Relaxed point defects in LiTaO2 (P63/mmc)

Each is one defect in a periodic cell, named by the atoms that it adds and removes. Nearby atoms may have rearranged, and its site needn't be the most stable one. Unless it was free, the lattice is the bulk crystal's, which may come from another functional.

One interstitial H atom (HLi24O48Ta24, charge +1), loosely relaxed in r2SCAN:
97
Lattice="8.6721 5.0069 0 0 10.0137 0 0 0 10.4801" pbc="T T T"
O 2.901 1.686 1.283
O 1.447 4.179 1.277
O 4.34 4.186 1.278
O 7.216 4.177 1.277
O 0.001 6.675 1.281
O 2.888 6.689 1.277
O 5.773 6.691 1.28
O 8.671 6.7 1.281
O 1.455 9.186 1.277
O 4.332 9.192 1.279
O 7.227 9.186 1.278
O 5.786 11.695 1.275
Ta 1.516 0.888 2.607
Ta 5.78 3.345 2.608
Ta 0 3.357 2.61
Ta 2.899 3.361 2.609
H 8.664 5.015 2.609
Ta 1.448 5.837 2.607
Ta 4.319 5.858 2.608
Ta 7.152 5.889 2.611
Ta 2.884 8.354 2.608
Ta 5.769 8.366 2.609
Ta 7.22 10.846 2.607
Ta 4.353 10.868 2.608
Ta 8.671 13.28 2.608
O 0.001 1.691 3.938
O 2.901 1.685 3.935
O 1.448 4.18 3.942
O 4.341 4.186 3.94
O 7.219 4.175 3.938
O 0.001 6.675 3.935
O 2.888 6.689 3.94
O 5.772 6.692 3.938
O 1.453 9.186 3.938
O 4.331 9.192 3.938
O 7.227 9.187 3.94
O 5.787 11.695 3.941
Li 2.887 5.016 5.249
Li 5.783 10.023 5.248
Li 1.44 2.521 5.26
Li 4.341 2.518 5.252
Li -0.001 5 5.252
Li 5.767 5.004 5.261
Li 8.671 5.015 5.258
Li 1.456 7.515 5.259
Li 4.33 7.524 5.25
Li 7.229 7.528 5.261
Li 2.903 10.01 5.26
Li 7.215 12.521 5.259
O 1.443 0.842 6.507
O 2.89 3.344 6.509
O 5.78 3.344 6.509
O 1.444 5.847 6.508
O 4.336 5.849 6.508
O 7.226 5.849 6.508
O 2.889 8.352 6.509
O 5.779 8.351 6.508
O 8.67 8.351 6.509
O 4.333 10.856 6.508
O 7.225 10.853 6.508
O 8.671 13.358 6.507
Ta 2.886 1.673 7.85
Ta 1.444 4.174 7.85
Ta 4.338 4.18 7.85
Ta 7.229 4.181 7.849
Ta -0.001 6.682 7.849
Ta 2.889 6.682 7.849
Ta 5.786 6.682 7.85
Ta 1.443 9.188 7.849
Ta 4.338 9.187 7.849
Ta 7.227 9.182 7.85
Ta 5.783 11.686 7.849
Ta 0 1.675 7.85
O 1.443 0.841 9.191
O 2.889 3.344 9.19
O 5.78 3.343 9.188
O 1.443 5.847 9.189
O 4.335 5.849 9.189
O 7.226 5.848 9.191
O 2.889 8.351 9.188
O 5.779 8.351 9.19
O 8.67 8.352 9.19
O 4.334 10.856 9.189
O 7.225 10.854 9.189
O 8.671 13.358 9.189
Li 1.441 2.525 10.443
Li 4.343 2.51 10.447
Li -0.001 5.001 10.448
Li 2.899 5.011 10.448
Li 5.78 4.996 10.439
Li 8.671 5.01 10.444
Li 1.461 7.506 10.438
Li 4.331 7.518 10.448
Li 7.234 7.53 10.444
Li 2.889 10.004 10.439
Li 5.772 10.017 10.449
Li 7.21 12.511 10.437

One interstitial H atom (HLi24O48Ta24, charge -1), loosely relaxed in r2SCAN:
97
Lattice="8.6721 5.0069 0 0 10.0137 0 0 0 10.4801" pbc="T T T"
Li 7.174 12.487 0.005
O 0.004 1.664 1.299
O 2.887 1.667 1.303
O 1.446 4.178 1.285
O 4.336 4.175 1.282
O 7.232 4.175 1.301
O 0.002 6.681 1.302
O 2.886 6.686 1.299
O 5.784 6.677 1.286
O 4.329 9.181 1.301
O 7.227 9.181 1.282
O 5.776 11.682 1.287
O 1.449 9.184 1.396
Ta 2.889 3.344 2.625
Ta 5.778 3.34 2.624
Ta 1.444 5.847 2.63
Ta 4.336 5.844 2.623
Ta 7.227 5.842 2.631
Ta 5.782 8.347 2.624
Ta 8.671 8.349 2.624
Ta 4.332 10.85 2.631
Ta 7.223 10.85 2.625
Ta 1.444 0.84 2.656
Ta 2.891 8.345 2.656
Ta 8.669 13.352 2.653
O 2.894 1.681 3.972
O 1.446 4.179 3.959
O 4.337 4.176 3.958
O 7.22 4.172 3.973
O 2.897 6.67 3.971
O 5.786 6.675 3.959
O 8.67 6.686 3.973
O 1.445 9.181 3.999
O 4.347 9.179 3.971
O 7.228 9.18 3.958
O 5.779 11.683 3.959
O 8.666 11.678 3.973
Li 4.334 2.504 5.243
Li 0.001 5.01 5.246
Li 2.888 5.015 5.246
Li 5.787 5.009 5.247
Li 7.23 7.504 5.248
Li 5.778 10.014 5.243
Li 1.443 2.511 5.255
Li 1.447 7.537 5.294
Li 4.341 7.508 5.253
Li 0.02 10.004 5.295
Li 2.869 10.001 5.292
Li 7.223 12.518 5.255
O 0.002 3.342 6.493
O 5.776 3.337 6.49
O 2.886 3.352 6.486
O 4.343 5.843 6.49
O 7.233 5.839 6.516
O 1.445 5.851 6.508
O 2.885 8.345 6.53
O 5.788 8.335 6.486
O 1.439 10.838 6.543
O 4.33 10.846 6.498
O 7.217 10.845 6.487
O 0.019 8.36 6.556
Ta 2.893 1.693 7.842
Ta 1.445 4.189 7.839
Ta 4.335 4.177 7.83
Ta 2.905 6.672 7.85
Ta 5.792 6.67 7.842
Ta 4.353 9.172 7.841
Ta 7.226 9.175 7.829
Ta 5.767 11.675 7.834
Ta 0.006 1.684 7.857
Ta 8.65 11.672 7.85
Ta 7.212 14.172 7.858
Ta 1.459 9.182 7.994
O 1.472 1.109 9.191
O 5.736 3.334 9.176
O 2.903 3.374 9.175
O 1.442 5.835 9.199
O 4.349 5.824 9.181
O 7.215 5.847 9.203
O 3.108 8.239 9.187
O 5.807 8.342 9.178
O 8.659 8.374 9.179
O 7.196 10.811 9.174
O 4.341 10.854 9.191
O 8.393 13.178 9.198
H 1.367 9.175 9.767
Li 1.439 7.523 10.448
Li 1.45 2.549 10.479
Li 4.316 2.496 10.453
Li 2.895 5.019 10.456
Li 5.782 4.997 10.457
Li 8.665 5.013 10.46
Li 4.368 7.497 10.476
Li 7.234 7.516 10.457
Li 2.839 9.985 10.451
Li 5.762 10.005 10.454
Li 8.663 10.027 10.455
